Relaxed structures from a DFT study of these cases:
- (ethylcyclopentadienyl)(pyrrolyl)ruthenium adsorbed on a full inhibitor layer of bis(dimethylamino)dimethylsilane (bound by SiMe2(NMe2)2 → SiC6H17N2* + ½ H2; 1.9 per nm²) on bare Ru(0001)
- the reaction Ru(EtCp)(NC4H4) → C11H12NRu* + H* (by C-H scission; Ru(EtCp)(NC4H4) = (ethylcyclopentadienyl)(pyrrolyl)ruthenium) at a full inhibitor layer of bis(dimethylamino)dimethylsilane (bound by SiMe2(NMe2)2 → SiC6H17N2* + ½ H2; 1.9 per nm²) on bare Ru(0001)
- the reaction Ru(EtCp)(NC4H4) → Ru(EtCp)* + NC4H4* (Ru(EtCp)(NC4H4) = (ethylcyclopentadienyl)(pyrrolyl)ruthenium) at a full inhibitor layer of bis(dimethylamino)dimethylsilane (bound by SiMe2(NMe2)2 → SiC6H17N2* + ½ H2; 1.9 per nm²) on bare Ru(0001)
- the reaction [C6H17N2Si]* + Ru(EtCp)(NC4H4) → EtCp* + [C6H17N2Si]Ru(NC4H4)* (Ru(EtCp)(NC4H4) = (ethylcyclopentadienyl)(pyrrolyl)ruthenium) at a full inhibitor layer of bis(dimethylamino)dimethylsilane (bound by SiMe2(NMe2)2 → SiC6H17N2* + ½ H2; 1.9 per nm²) on bare Ru(0001)
- (ethylcyclopentadienyl)(pyrrolyl)ruthenium adsorbed on a full inhibitor layer of bis(dimethylamino)dimethylsilane (bound by SiMe2(NMe2)2 → SiC6H17N2* + ½ H2; 1.9 per nm²), less one molecule per cell, on bare Ru(0001)
- the reaction Ru(EtCp)(NC4H4) → Ru(EtCp)* + NC4H4* (Ru(EtCp)(NC4H4) = (ethylcyclopentadienyl)(pyrrolyl)ruthenium) at a full inhibitor layer of bis(dimethylamino)dimethylsilane (bound by SiMe2(NMe2)2 → SiC6H17N2* + ½ H2; 1.9 per nm²), less one molecule per cell, on bare Ru(0001)

They can include metastable forms and reference structures, such as a clean host or a free molecule. Learned potentials proposed many of the starting structures, and made any amorphous part.

A slab (C29H64N7Ru101Si3), relaxed in r2SCAN+rVV10 with the first 50 atoms held:
204
Lattice="13.485 0 0 -6.7425 11.6784 0 0 0 30" pbc="T T F"
Ru 0 1.557 6
Ru 2.697 1.557 6
Ru 5.394 1.557 6
Ru 8.091 1.557 6
Ru 10.788 1.557 6
Ru -1.349 3.893 6
Ru 1.348 3.893 6
Ru 4.045 3.893 6
Ru 6.742 3.893 6
Ru 9.439 3.893 6
Ru -2.697 6.229 6
Ru 0 6.229 6
Ru 2.697 6.229 6
Ru 5.394 6.229 6
Ru 8.091 6.229 6
Ru -4.046 8.564 6
Ru -1.349 8.564 6
Ru 1.348 8.564 6
Ru 4.045 8.564 6
Ru 6.742 8.564 6
Ru -5.394 10.9 6
Ru -2.697 10.9 6
Ru 0 10.9 6
Ru 2.697 10.9 6
Ru 5.394 10.9 6
Ru 1.348 0.779 8.126
Ru 4.045 0.779 8.126
Ru 6.742 0.779 8.126
Ru 9.439 0.779 8.126
Ru 12.136 0.779 8.126
Ru 0 3.114 8.126
Ru 2.697 3.114 8.126
Ru 5.394 3.114 8.126
Ru 8.091 3.114 8.126
Ru 10.788 3.114 8.126
Ru -1.349 5.45 8.126
Ru 1.348 5.45 8.126
Ru 4.045 5.45 8.126
Ru 6.742 5.45 8.126
Ru 9.439 5.45 8.126
Ru -2.697 7.786 8.126
Ru 0 7.786 8.126
Ru 2.697 7.786 8.126
Ru 5.394 7.786 8.126
Ru 8.091 7.786 8.126
Ru -4.046 10.121 8.126
Ru -1.349 10.121 8.126
Ru 1.348 10.121 8.126
Ru 4.045 10.121 8.126
Ru 6.742 10.121 8.126
Ru 5.395 1.557 10.24
Ru 8.075 1.563 10.228
Ru 10.804 1.556 10.239
Ru -1.338 3.88 10.245
Ru 4.063 3.894 10.24
Ru 9.443 3.892 10.235
Ru 0.005 6.235 10.244
Ru 2.698 6.228 10.24
Ru 5.402 6.222 10.233
Ru -1.331 8.552 10.221
Ru 1.344 8.56 10.238
Ru 4.046 8.573 10.248
Ru 0.006 10.903 10.229
Ru 2.705 10.888 10.238
Ru -0.005 1.557 10.313
Ru 2.678 1.56 10.271
Ru 1.335 3.883 10.265
Ru 6.734 3.907 10.267
Ru -2.699 6.236 10.259
Ru 8.081 6.232 10.285
Ru -4.04 8.559 10.263
Ru 6.743 8.572 10.266
Ru -5.405 10.911 10.253
Ru -2.692 10.906 10.255
Ru 5.397 10.919 10.27
Ru 6.741 0.741 12.26
Ru 4.091 0.771 12.265
Ru 9.399 0.764 12.262
Ru 2.74 3.14 12.316
Ru 8.09 3.128 12.251
Ru 10.756 3.183 12.286
Ru 3.999 5.423 12.288
Ru 9.428 5.445 12.316
Ru -1.329 5.471 12.261
Ru 1.327 5.512 12.268
Ru -2.683 7.773 12.302
Ru 2.679 7.808 12.28
Ru 5.363 7.787 12.286
Ru 8.116 7.765 12.29
Ru -3.996 10.117 12.31
Ru -1.308 10.107 12.304
Ru 1.38 10.133 12.267
Ru 4.036 10.089 12.276
Ru 12.041 0.801 12.402
Ru 5.432 3.039 12.367
Ru -0.038 3.161 12.443
Ru 6.711 5.47 12.386
Ru 0.004 7.814 12.378
Ru 6.705 10.102 12.361
Ru 1.387 0.681 12.459
H 1.415 2.279 13.256
H 9.28 1.447 14.094
C -5.044 11.092 14.105
C 3.429 4.721 14.228
C -0.887 8.657 14.181
H -1.12 9.779 14.226
H 2.97 3.694 14.268
C 10.301 3.831 14.293
H 5.994 7.812 14.28
H -1.846 8.148 14.413
N 7.454 10.131 14.436
H 2.941 11.392 14.542
H 7.633 3.063 14.641
H 10.457 4.886 14.569
H 4.476 6.937 14.627
N 11.311 1.054 14.695
N 5.547 2.846 14.679
H 9.327 3.548 14.695
H -0.986 5.38 14.704
N 6.228 5.721 14.727
C -3.809 10.602 14.717
C 9.871 0.769 14.765
N -0.295 3.356 14.803
H 2.716 5.357 14.758
H 2.009 7.198 14.753
H -2.88 11.136 14.776
H 5.015 0.856 14.875
H 7.06 1.405 14.863
H 3.613 1.938 14.877
H 0.746 5.186 14.919
C 5.528 7.015 14.903
H 8.232 6.308 15.047
H 2.573 8.839 14.986
C 6.881 2.452 15.14
Si 11.538 2.778 15.134
Si 5.004 4.481 15.125
C 8.055 9.069 15.108
C 4.638 1.821 15.228
C -0.224 4.775 15.205
H 5.023 10.759 15.231
H 0.846 1.626 15.298
C -4.053 9.32 15.307
H 7.508 8.189 15.369
H 1.683 3.165 15.482
C 7.46 5.714 15.544
C 1.993 8.038 15.457
C 11.929 0.092 15.614
C 0.726 2.66 15.609
H 7.851 4.708 15.649
H 12.999 0.246 15.673
Si 0.215 8.547 15.702
H 9.451 0.972 15.762
H -3.337 8.655 15.753
H -2.329 6.9 15.892
H 5.591 7.373 15.941
H 6.982 2.549 16.235
H 4.659 1.823 16.324
H -0.336 4.884 16.291
H 2.5 7.735 16.379
H 7.267 6.115 16.549
N 0.311 10.116 16.482
H -1.788 10.283 16.55
Ru -5.216 10.612 16.524
H 11.492 0.176 16.619
H 0.471 2.713 16.675
H 2.395 10.241 16.747
N -0.501 7.398 16.812
C -1.885 6.998 16.884
C 11.241 2.875 17.001
C 4.816 4.552 16.998
C -0.903 10.586 17.113
H 5.832 0.003 17.18
H 10.283 2.403 17.242
C 1.47 10.538 17.24
H 3.981 3.93 17.326
H 11.152 3.923 17.295
H 4.592 5.576 17.312
H 1.479 11.632 17.339
H -1.966 6.016 17.368
H 5.708 4.23 17.544
H -2.504 7.691 17.481
H 2.6 2.137 17.567
H 11.994 2.415 17.642
H -0.044 1.044 17.945
C 0.59 0.188 18.105
C 0.138 7.242 18.104
H 1.177 7.57 18.073
H -1.014 10.197 18.142
H 5.875 10.158 18.099
C 6.893 10.508 18.184
C 1.999 0.229 18.288
H 3.892 1.179 18.271
H 1.481 10.129 18.267
C 2.841 1.458 18.389
H 0.131 6.188 18.419
C -5.44 9.694 18.43
C -4.3 10.56 18.48
H 8.054 8.621 18.556
H -3.278 10.257 18.653
H -0.369 7.82 18.893
C 2.643 2.18 19.723
H 1.605 2.496 19.841
H 3.278 3.066 19.784
H 2.889 1.525 20.561

A slab (C18H51N6Ru100Si3), relaxed in r2SCAN+rVV10 with the first 50 atoms held:
178
Lattice="13.485 0 0 -6.7425 11.6784 0 0 0 25" pbc="T T F"
Ru 0 1.557 6
Ru 2.697 1.557 6
Ru 5.394 1.557 6
Ru 8.091 1.557 6
Ru 10.788 1.557 6
Ru -1.349 3.893 6
Ru 1.348 3.893 6
Ru 4.045 3.893 6
Ru 6.742 3.893 6
Ru 9.439 3.893 6
Ru -2.697 6.229 6
Ru 0 6.229 6
Ru 2.697 6.229 6
Ru 5.394 6.229 6
Ru 8.091 6.229 6
Ru -4.046 8.564 6
Ru -1.349 8.564 6
Ru 1.348 8.564 6
Ru 4.045 8.564 6
Ru 6.742 8.564 6
Ru -5.394 10.9 6
Ru -2.697 10.9 6
Ru 0 10.9 6
Ru 2.697 10.9 6
Ru 5.394 10.9 6
Ru 1.348 0.779 8.126
Ru 4.045 0.779 8.126
Ru 6.742 0.779 8.126
Ru 9.439 0.779 8.126
Ru 12.136 0.779 8.126
Ru 0 3.114 8.126
Ru 2.697 3.114 8.126
Ru 5.394 3.114 8.126
Ru 8.091 3.114 8.126
Ru 10.788 3.114 8.126
Ru -1.349 5.45 8.126
Ru 1.348 5.45 8.126
Ru 4.045 5.45 8.126
Ru 6.742 5.45 8.126
Ru 9.439 5.45 8.126
Ru -2.697 7.786 8.126
Ru 0 7.786 8.126
Ru 2.697 7.786 8.126
Ru 5.394 7.786 8.126
Ru 8.091 7.786 8.126
Ru -4.046 10.121 8.126
Ru -1.349 10.121 8.126
Ru 1.348 10.121 8.126
Ru 4.045 10.121 8.126
Ru 6.742 10.121 8.126
Ru 5.394 1.565 10.244
Ru 8.088 1.557 10.241
Ru -1.337 8.56 10.213
Ru 1.342 8.556 10.248
Ru -5.396 10.902 10.242
Ru -2.694 10.909 10.246
Ru -0.001 10.902 10.247
Ru 2.699 10.899 10.24
Ru 5.393 10.903 10.246
Ru -0.011 1.558 10.268
Ru 2.695 1.558 10.251
Ru 10.801 1.561 10.253
Ru -1.345 3.881 10.256
Ru 1.343 3.89 10.255
Ru 4.057 3.893 10.266
Ru 6.728 3.902 10.274
Ru 9.445 3.891 10.258
Ru -2.698 6.228 10.265
Ru 0 6.238 10.256
Ru 2.702 6.222 10.256
Ru 5.397 6.217 10.254
Ru 8.086 6.226 10.255
Ru -4.043 8.559 10.252
Ru 4.043 8.565 10.256
Ru 6.746 8.566 10.252
Ru 6.759 0.743 12.276
Ru 1.39 0.758 12.282
Ru 4.028 0.766 12.29
Ru 9.4 0.759 12.266
Ru 2.691 3.088 12.274
Ru 8.103 3.11 12.267
Ru -1.358 5.449 12.286
Ru 1.339 5.492 12.279
Ru 9.442 5.472 12.287
Ru -2.69 7.786 12.337
Ru 2.668 7.801 12.295
Ru 5.382 7.822 12.277
Ru 8.126 7.821 12.281
Ru -4.086 10.148 12.289
Ru -1.347 10.133 12.31
Ru 1.381 10.143 12.288
Ru 4.025 10.084 12.281
Ru 6.762 10.099 12.285
Ru 12.128 0.729 12.377
Ru 0.019 3.117 12.38
Ru 5.402 3.079 12.386
Ru 10.75 3.122 12.361
Ru 4.012 5.452 12.359
Ru 6.771 5.491 12.388
Ru -0.011 7.801 12.391
C -1.241 8.61 13.997
H -1.443 9.766 14.116
H -2.284 8.173 14.21
H 7.721 2.896 14.481
C 10.537 3.113 14.513
C 3.843 5.45 14.515
H 5.493 7.512 14.512
H -1.093 5.056 14.64
H 9.905 0.46 14.741
N 12.043 0.568 14.655
N 5.614 3.013 14.66
N -0.032 3.202 14.652
H 0.668 5.198 14.736
N 6.734 5.766 14.675
H 7.239 7.816 14.703
H 4.001 10.581 14.712
H 0.617 0.046 14.847
H 6.909 1.355 14.792
H 2.018 3.372 14.83
H 6.236 10.378 14.849
H 4.652 1.149 14.856
H 9.641 2.59 14.855
H 10.475 4.136 14.895
H 2.958 4.926 14.88
H 8.778 6.161 14.877
H 3.741 6.477 14.882
H 1.453 1.72 14.987
C 6.906 2.425 15.04
C 6.41 7.17 15.015
H 3.604 2.545 15.121
C -0.192 4.61 15.078
H 1.907 9.207 15.116
C 4.044 11.605 15.11
Si 12.006 2.288 15.181
H 8.352 4.484 15.211
Si 5.366 4.722 15.188
H 1.759 7.463 15.219
C 6.384 11.406 15.206
C 4.596 2.151 15.3
C 1.228 2.75 15.251
C 8.028 5.509 15.338
H -2.693 6.666 15.349
C 1.46 8.397 15.701
Si -0.396 8.528 15.685
H 7.106 2.535 16.117
H 6.264 7.294 16.099
H -2.838 9.745 16.097
H -0.251 4.697 16.17
H 4.006 11.548 16.208
H 1.226 2.874 16.344
H 6.364 11.4 16.305
H 4.776 2.073 16.381
H 7.97 5.739 16.411
C -2.401 6.674 16.4
N -0.789 10.029 16.475
N -1.052 7.169 16.558
H 1.879 8.423 16.711
H -2.468 5.637 16.762
C -2.181 10.256 16.808
H -2.426 11.324 16.76
H 1.142 10.702 16.931
H -3.149 7.259 16.962
C 12.071 2.251 17.067
C 5.42 4.67 17.073
H 6.602 0.204 17.208
C 0.115 10.817 17.279
H 11.188 1.74 17.459
H -0.535 1.76 17.491
H -1.446 3.269 17.463
H 6.271 4.127 17.491
H 4.509 4.207 17.459
H 5.451 5.684 17.481
H -2.437 9.903 17.821
C -0.589 6.991 17.921
H 0.435 7.348 18.037
H -0.602 5.926 18.196
H 0.082 10.548 18.349
H -1.217 7.522 18.654

A slab (C23H47N5Ru101Si2), relaxed in r2SCAN+rVV10 with the first 50 atoms held:
178
Lattice="13.485 0 0 -6.7425 11.6784 0 0 0 25" pbc="T T F"
Ru 0 1.557 6
Ru 2.697 1.557 6
Ru 5.394 1.557 6
Ru 8.091 1.557 6
Ru 10.788 1.557 6
Ru -1.349 3.893 6
Ru 1.348 3.893 6
Ru 4.045 3.893 6
Ru 6.742 3.893 6
Ru 9.439 3.893 6
Ru -2.697 6.229 6
Ru 0 6.229 6
Ru 2.697 6.229 6
Ru 5.394 6.229 6
Ru 8.091 6.229 6
Ru -4.046 8.564 6
Ru -1.349 8.564 6
Ru 1.348 8.564 6
Ru 4.045 8.564 6
Ru 6.742 8.564 6
Ru -5.394 10.9 6
Ru -2.697 10.9 6
Ru 0 10.9 6
Ru 2.697 10.9 6
Ru 5.394 10.9 6
Ru 1.348 0.779 8.126
Ru 4.045 0.779 8.126
Ru 6.742 0.779 8.126
Ru 9.439 0.779 8.126
Ru 12.136 0.779 8.126
Ru 0 3.114 8.126
Ru 2.697 3.114 8.126
Ru 5.394 3.114 8.126
Ru 8.091 3.114 8.126
Ru 10.788 3.114 8.126
Ru -1.349 5.45 8.126
Ru 1.348 5.45 8.126
Ru 4.045 5.45 8.126
Ru 6.742 5.45 8.126
Ru 9.439 5.45 8.126
Ru -2.697 7.786 8.126
Ru 0 7.786 8.126
Ru 2.697 7.786 8.126
Ru 5.394 7.786 8.126
Ru 8.091 7.786 8.126
Ru -4.046 10.121 8.126
Ru -1.349 10.121 8.126
Ru 1.348 10.121 8.126
Ru 4.045 10.121 8.126
Ru 6.742 10.121 8.126
Ru 2.696 1.56 10.243
Ru 8.09 1.558 10.237
Ru -4.041 8.561 10.248
Ru -1.35 8.566 10.244
Ru 1.347 8.56 10.25
Ru 4.042 8.565 10.25
Ru 6.746 8.567 10.249
Ru -5.396 10.906 10.247
Ru -2.692 10.901 10.242
Ru 2.698 10.898 10.238
Ru 5.391 10.905 10.245
Ru -0.016 1.559 10.268
Ru 5.395 1.564 10.251
Ru 10.802 1.56 10.255
Ru -1.345 3.883 10.264
Ru 1.344 3.889 10.251
Ru 4.059 3.893 10.271
Ru 6.73 3.902 10.273
Ru 9.447 3.893 10.261
Ru -2.698 6.233 10.258
Ru -0.01 6.231 10.254
Ru 2.703 6.221 10.254
Ru 5.396 6.219 10.253
Ru 8.092 6.229 10.254
Ru -0.007 10.898 10.251
Ru 1.377 0.744 12.28
Ru 6.749 0.733 12.278
Ru 4.04 0.755 12.294
Ru 9.401 0.763 12.268
Ru 2.709 3.088 12.27
Ru 8.106 3.117 12.269
Ru -1.333 5.471 12.283
Ru 1.327 5.482 12.283
Ru 9.439 5.462 12.284
Ru 0.02 7.778 12.294
Ru 2.67 7.801 12.296
Ru 5.38 7.82 12.279
Ru 8.104 7.825 12.272
Ru -1.338 10.143 12.293
Ru 1.353 10.122 12.288
Ru 4.024 10.076 12.278
Ru 6.757 10.107 12.283
Ru -4.07 10.151 12.282
Ru 12.113 0.721 12.39
Ru 0.022 3.118 12.384
Ru 5.405 3.078 12.392
Ru 10.768 3.135 12.37
Ru 4.014 5.447 12.358
Ru 6.767 5.502 12.386
Ru -2.685 7.814 12.401
H 7.799 3.129 14.418
H 9.733 0.761 14.55
C 10.674 3.251 14.534
C 3.817 5.322 14.514
H 5.322 7.458 14.495
H 1.339 1.221 14.59
N -2.733 8.009 14.558
N 11.863 0.557 14.684
H 7.155 1.505 14.708
H 2.189 2.747 14.676
N 0.123 2.966 14.676
N 5.705 3.039 14.691
N 6.706 5.828 14.676
H 7.042 7.916 14.664
H 1.055 9.224 14.709
H 3.588 10.774 14.695
H 3.028 4.621 14.8
H 1.041 4.868 14.792
H 4.665 1.2 14.856
H 9.733 2.856 14.927
H 10.732 4.29 14.874
H 3.523 6.294 14.921
H 8.707 6.394 14.881
H -3.9 9.787 14.864
H 5.76 10.255 14.929
C 10.489 0.127 15.035
C 7.056 2.557 14.993
H -1.743 6.196 15.018
C 6.273 7.208 14.995
C 1.316 2.211 15.057
H -6.432 11.431 15.106
Si 12.044 2.265 15.201
Si 5.391 4.733 15.201
H 8.433 4.687 15.204
H -0.665 4.851 15.203
H -0.47 11.374 15.162
C 0.261 4.297 15.304
C 8.017 5.678 15.337
C -3.448 8.918 15.329
C 6.007 11.244 15.332
C 4.773 2.141 15.411
C -2.307 7.015 15.426
H 3.795 2.602 15.497
C 0.586 9.483 15.655
C -0.219 10.632 15.904
H 10.322 0.161 16.123
H 7.303 2.658 16.062
H 1.397 6.867 16.069
H 6.122 7.341 16.078
H 1.407 2.107 16.151
Ru -1.445 8.85 16.181
H 5.147 1.931 16.421
H 0.517 4.205 16.369
H 7.942 5.9 16.411
H 5.853 11.233 16.42
H 3.348 8.349 16.468
C -2.809 7.238 16.734
C -3.542 8.46 16.671
C 0.634 8.686 16.835
C 1.45 7.447 16.996
C 12.119 2.235 17.09
C 5.472 4.691 17.09
C 2.913 7.783 17.297
C -0.673 10.564 17.255
H 3.5 6.873 17.43
H 11.26 1.701 17.503
H -0.465 1.768 17.497
H -1.414 3.255 17.478
H 6.323 4.127 17.482
H 4.562 4.241 17.495
H 5.537 5.701 17.503
H -4.075 8.945 17.473
H -2.675 6.596 17.59
H 1.032 6.826 17.794
C -0.153 9.358 17.83
H -1.314 11.277 17.752
H 3 8.388 18.203
H -0.321 9.012 18.84

A slab (C23H47N5Ru101Si2), relaxed in r2SCAN+rVV10 with the first 50 atoms held:
178
Lattice="13.485 0 0 -6.7425 11.6784 0 0 0 25" pbc="T T F"
Ru 0 1.557 6
Ru 2.697 1.557 6
Ru 5.394 1.557 6
Ru 8.091 1.557 6
Ru 10.788 1.557 6
Ru -1.349 3.893 6
Ru 1.348 3.893 6
Ru 4.045 3.893 6
Ru 6.742 3.893 6
Ru 9.439 3.893 6
Ru -2.697 6.229 6
Ru 0 6.229 6
Ru 2.697 6.229 6
Ru 5.394 6.229 6
Ru 8.091 6.229 6
Ru -4.046 8.564 6
Ru -1.349 8.564 6
Ru 1.348 8.564 6
Ru 4.045 8.564 6
Ru 6.742 8.564 6
Ru -5.394 10.9 6
Ru -2.697 10.9 6
Ru 0 10.9 6
Ru 2.697 10.9 6
Ru 5.394 10.9 6
Ru 1.348 0.779 8.126
Ru 4.045 0.779 8.126
Ru 6.742 0.779 8.126
Ru 9.439 0.779 8.126
Ru 12.136 0.779 8.126
Ru 0 3.114 8.126
Ru 2.697 3.114 8.126
Ru 5.394 3.114 8.126
Ru 8.091 3.114 8.126
Ru 10.788 3.114 8.126
Ru -1.349 5.45 8.126
Ru 1.348 5.45 8.126
Ru 4.045 5.45 8.126
Ru 6.742 5.45 8.126
Ru 9.439 5.45 8.126
Ru -2.697 7.786 8.126
Ru 0 7.786 8.126
Ru 2.697 7.786 8.126
Ru 5.394 7.786 8.126
Ru 8.091 7.786 8.126
Ru -4.046 10.121 8.126
Ru -1.349 10.121 8.126
Ru 1.348 10.121 8.126
Ru 4.045 10.121 8.126
Ru 6.742 10.121 8.126
Ru 2.692 1.56 10.245
Ru 5.394 1.563 10.248
Ru 8.09 1.559 10.234
Ru -1.352 8.566 10.246
Ru 4.042 8.567 10.25
Ru -5.396 10.906 10.243
Ru -2.692 10.899 10.244
Ru 2.697 10.9 10.238
Ru 5.392 10.904 10.243
Ru -0.014 1.559 10.271
Ru 10.801 1.56 10.253
Ru -1.342 3.883 10.261
Ru 1.345 3.887 10.252
Ru 4.058 3.891 10.265
Ru 6.729 3.902 10.274
Ru 9.447 3.895 10.259
Ru -2.697 6.235 10.263
Ru -0.009 6.232 10.251
Ru 2.703 6.222 10.253
Ru 5.396 6.22 10.251
Ru 8.091 6.229 10.256
Ru -4.04 8.556 10.252
Ru 1.346 8.56 10.25
Ru 6.747 8.566 10.25
Ru -0.007 10.899 10.252
Ru 6.754 0.74 12.279
Ru 1.386 0.761 12.284
Ru 4.032 0.758 12.293
Ru 9.398 0.761 12.264
Ru 2.694 3.084 12.274
Ru 8.104 3.12 12.269
Ru -1.347 5.473 12.285
Ru 1.336 5.482 12.276
Ru 4.009 5.453 12.35
Ru 9.438 5.464 12.287
Ru 0.019 7.784 12.296
Ru 2.667 7.801 12.293
Ru 5.383 7.82 12.278
Ru 8.105 7.82 12.276
Ru -1.328 10.145 12.291
Ru 1.353 10.124 12.288
Ru 4.022 10.083 12.28
Ru 6.757 10.104 12.281
Ru -4.076 10.15 12.281
Ru 12.119 0.723 12.383
Ru 0.023 3.11 12.392
Ru 5.402 3.078 12.386
Ru 10.752 3.124 12.362
Ru 6.762 5.496 12.39
Ru -2.684 7.814 12.423
H 7.711 3.039 14.513
C 10.525 3.118 14.513
C 3.774 5.407 14.5
H 5.354 7.485 14.485
H -1.013 4.981 14.608
N -2.739 8.118 14.587
H 9.831 0.473 14.691
N 11.973 0.534 14.662
N 5.606 3.026 14.669
N -0.032 3.12 14.697
N 6.667 5.797 14.684
H 7.087 7.867 14.693
H -3.504 10.131 14.683
H 3.888 10.574 14.694
H 6.993 1.45 14.778
H 9.617 2.606 14.843
H 2.921 4.794 14.798
H 0.725 5.086 14.832
H 6.132 10.329 14.849
H 4.763 1.11 14.887
H 1.46 1.632 14.929
H 10.47 4.138 14.905
H 8.683 6.292 14.908
H 3.57 6.41 14.896
H 1.257 8.531 14.909
H 0.185 10.97 14.923
H -6.212 11.661 14.909
H 3.613 2.433 15.04
C 6.281 7.19 15.002
C 6.923 2.507 15.056
H 2 3.292 15.067
C -0.167 4.524 15.128
C 3.949 11.6 15.086
Si 11.965 2.25 15.19
H 8.344 4.598 15.238
Si 5.314 4.729 15.185
C -3.274 9.226 15.238
C 6.284 11.347 15.232
C 4.619 2.12 15.293
C 1.193 2.61 15.326
H -2.187 6.181 15.298
C 7.963 5.604 15.362
C -2.551 7.154 15.569
C 0.791 9.001 15.77
C 0.224 10.311 15.782
H 7.107 2.604 16.137
H 6.114 7.323 16.083
H -0.299 4.614 16.217
Ru -1.358 8.857 16.195
H 3.876 11.551 16.183
H 6.226 11.321 16.329
H 4.743 2.09 16.385
H 1.108 2.574 16.421
H 7.884 5.835 16.433
H 1.212 6.422 16.639
C -3.503 8.938 16.609
C -3.037 7.609 16.823
C 11.975 2.202 17.081
C 5.356 4.689 17.075
C 0.608 8.408 17.054
C -0.32 10.542 17.079
H 3.252 7.684 17.308
H -3.945 9.604 17.334
H 11.032 1.777 17.434
H -0.836 11.433 17.405
H -0.701 1.62 17.528
H -1.454 3.213 17.49
H 4.45 4.211 17.456
H 6.215 4.163 17.501
H 5.364 5.706 17.473
C 1.173 7.099 17.495
H -3.059 7.043 17.742
C -0.093 9.364 17.863
C 2.583 7.268 18.066
H 0.518 6.64 18.242
H 2.992 6.309 18.389
H 2.581 7.947 18.922
H -0.391 9.217 18.892
